Relaxed surfaces of Hf7Mg4N12 (C2)

Miller indices refer to the conventional cell with roughly a = 6.3 Å, b = 18.8 Å, c = 5.5 Å, beta = 124.5°. A slab's termination, or an adsorbate's site, needn't be the most stable one. Unless it was free, the lattice is the bulk crystal's, which may come from another functional.

A (26-1) slab (35 Hf, 20 Mg and 60 N atoms), relaxed in r2SCAN with the first 23 atoms held:
115
Lattice="9.1039 0 0 0.0195 13.3186 0 0 0 24.0825" pbc="T T F"
N 9.061 4.414 11.94
Mg 2.247 0 12.039
Mg 4.526 2.179 11.998
N 4.549 4.34 12.013
N 2.102 6.603 12.015
N 6.963 6.636 11.983
Mg 2.26 8.855 12.015
N 4.651 8.983 12.044
Hf 9.091 11.019 11.959
N 2.17 11.087 12.036
N 6.908 11.096 12.027
N 4.639 13.312 12.035
Hf 6.818 13.256 11.977
N 8.997 13.315 12.032
N 6.889 2.233 12.076
Hf 9.078 2.239 12.058
N 2.162 2.257 12.052
Hf 2.253 4.459 12.058
Hf 6.805 4.469 12.069
Hf 9.084 6.717 12.096
Hf 6.812 8.91 12.07
N 8.972 8.884 12.143
Mg 4.539 11.125 12.066
N 8.955 8.868 7.318
N 8.999 4.433 7.535
N 8.995 13.301 7.54
N 6.911 2.229 7.63
Mg 4.521 2.255 7.626
Mg 2.215 4.427 7.599
N 4.657 4.423 7.625
Mg 4.547 6.584 7.609
N 4.548 8.721 7.58
Hf 2.459 8.918 7.591
Hf 6.711 9.004 7.641
Mg 2.405 13.243 7.566
N 4.658 0.155 7.675
Hf 9.101 2.145 7.689
N 2.149 2.226 7.666
Hf 6.811 4.357 7.665
N 6.889 6.642 7.703
N 2.142 6.721 7.678
Hf 9.079 6.756 7.721
N 2.081 10.988 7.703
N 6.959 11.077 7.693
Hf 6.739 13.25 7.679
Hf 9.083 11.051 7.766
Hf 2.306 2.15 9.74
N 2.437 8.862 9.696
Hf 4.521 13.24 9.732
Mg 9.092 0.002 9.819
N 0.043 2.189 9.783
Mg 6.766 2.196 9.814
Hf 4.505 4.443 9.826
Mg 9.101 4.422 9.776
N 6.741 4.458 9.809
N 4.513 6.625 9.762
N 9.085 6.598 9.775
Hf 2.303 6.687 9.816
Hf 6.762 6.699 9.818
N 6.65 8.845 9.764
Hf 2.288 11.12 9.805
Mg 6.79 11.073 9.814
N 0.066 11.192 9.836
N 2.364 13.312 9.835
N 6.746 13.306 9.811
N 4.434 2.221 9.851
N 2.343 4.456 9.871
Hf 4.535 8.952 9.916
N 4.43 11.101 9.954
N 4.507 2.175 14.143
N 2.421 4.422 14.19
Mg 6.824 6.645 14.234
Hf 4.514 8.788 14.196
N 2.341 8.876 14.218
Hf 2.297 11.01 14.221
N 4.433 11.093 14.205
Hf 4.526 13.302 14.232
Mg 9.102 13.295 14.247
N 6.704 0.017 14.326
N 9.076 2.129 14.257
Hf 6.71 2.248 14.293
Hf 2.328 2.283 14.313
N 6.658 4.403 14.273
Hf 4.513 4.57 14.307
N 0.052 6.734 14.277
Hf 2.258 6.684 14.305
N 4.401 6.689 14.308
N 6.732 8.865 14.26
Mg 9.09 8.887 14.286
N 0.044 11.117 14.294
Mg 6.79 11.086 14.256
N 2.331 0.012 14.369
N 6.945 2.191 16.346
Hf 9.074 2.341 16.34
Hf 9.105 6.539 16.339
N 2.07 2.152 16.371
Hf 6.703 4.499 16.445
N 4.643 4.634 16.424
N 2.129 6.651 16.409
N 6.91 6.671 16.422
Hf 6.791 8.833 16.36
N 4.653 8.889 16.427
Mg 4.553 11.007 16.403
N 6.891 11.118 16.447
Hf 9.079 11.089 16.365
N 2.159 11.153 16.408
N 4.546 13.141 16.416
Hf 6.727 13.291 16.435
Hf 2.357 0.015 16.467
Mg 2.427 4.425 16.525
Mg 4.473 6.736 16.476
Mg 2.233 8.864 16.473
N 8.997 8.905 16.522
N 9.051 13.301 16.573
N 8.913 4.432 16.752

A (001) slab (21 Hf, 12 Mg and 36 N atoms), relaxed in r2SCAN with the first 23 atoms held:
69
Lattice="6.2789 0 0 -3.1395 9.4169 0 0 0 26.6499" pbc="T T F"
N 3.147 3.133 12.113
N 0.031 6.318 12.119
N 3.13 9.365 12.052
Mg 1.584 1.54 12.206
Hf 4.723 1.618 12.206
Hf 1.584 4.625 12.206
Mg -1.556 4.713 12.206
Hf -1.556 7.894 12.206
Hf 1.584 7.879 12.206
N 0.021 3.133 12.299
N 3.137 6.318 12.294
N 0.038 9.365 12.361
N 4.658 1.651 14.367
N 1.591 4.706 14.385
Hf 3.158 0.086 14.482
Hf 0.019 3.031 14.482
Mg 3.158 3.181 14.482
Mg 0.019 6.224 14.482
Hf 3.158 6.309 14.482
N -1.499 7.763 14.462
N 1.537 7.763 14.503
N 1.659 1.651 14.598
N -1.553 4.706 14.579
N -0.051 9.34 7.365
N 0.005 3.156 7.508
N 3.177 6.321 7.519
Mg 4.674 1.535 7.711
Hf 1.575 1.634 7.685
N 3.15 3.123 7.736
Hf 4.73 4.623 7.705
Mg 1.591 4.72 7.714
N 3.145 9.388 7.744
N -0.016 6.315 7.755
Hf -1.561 7.86 7.799
Hf 1.541 7.876 7.762
N 1.515 1.644 9.718
N -1.557 4.69 9.762
N 1.622 7.78 9.83
Hf -0.026 0.106 9.927
Hf 3.156 3.032 9.938
Mg 0.017 3.172 9.907
Mg 3.146 6.221 9.921
N -1.618 7.766 9.885
N 4.791 1.65 10.005
N 1.576 4.712 9.997
Hf 0.033 6.265 9.956
N 0.023 3.144 16.63
N 3.184 6.31 16.628
N -0.005 9.374 16.585
Hf 1.574 1.6 16.811
Hf -1.535 4.634 16.803
Hf 1.593 7.907 16.811
Mg 4.728 1.545 16.869
N 3.175 3.117 16.924
Mg 1.601 4.711 16.853
N 0.02 6.31 16.904
Hf -1.552 7.878 16.903
N -3.113 9.414 17.02
N 1.524 1.659 18.91
N -1.542 4.694 18.911
N -1.606 7.706 18.939
N 1.667 7.764 18.89
Hf 3.178 3.017 19.032
Mg 0.046 3.214 19.048
Mg 3.159 6.195 19.021
Hf 0.085 6.328 19.029
Hf 6.215 0.096 19.092
N 4.838 1.67 19.112
N 1.593 4.721 19.111
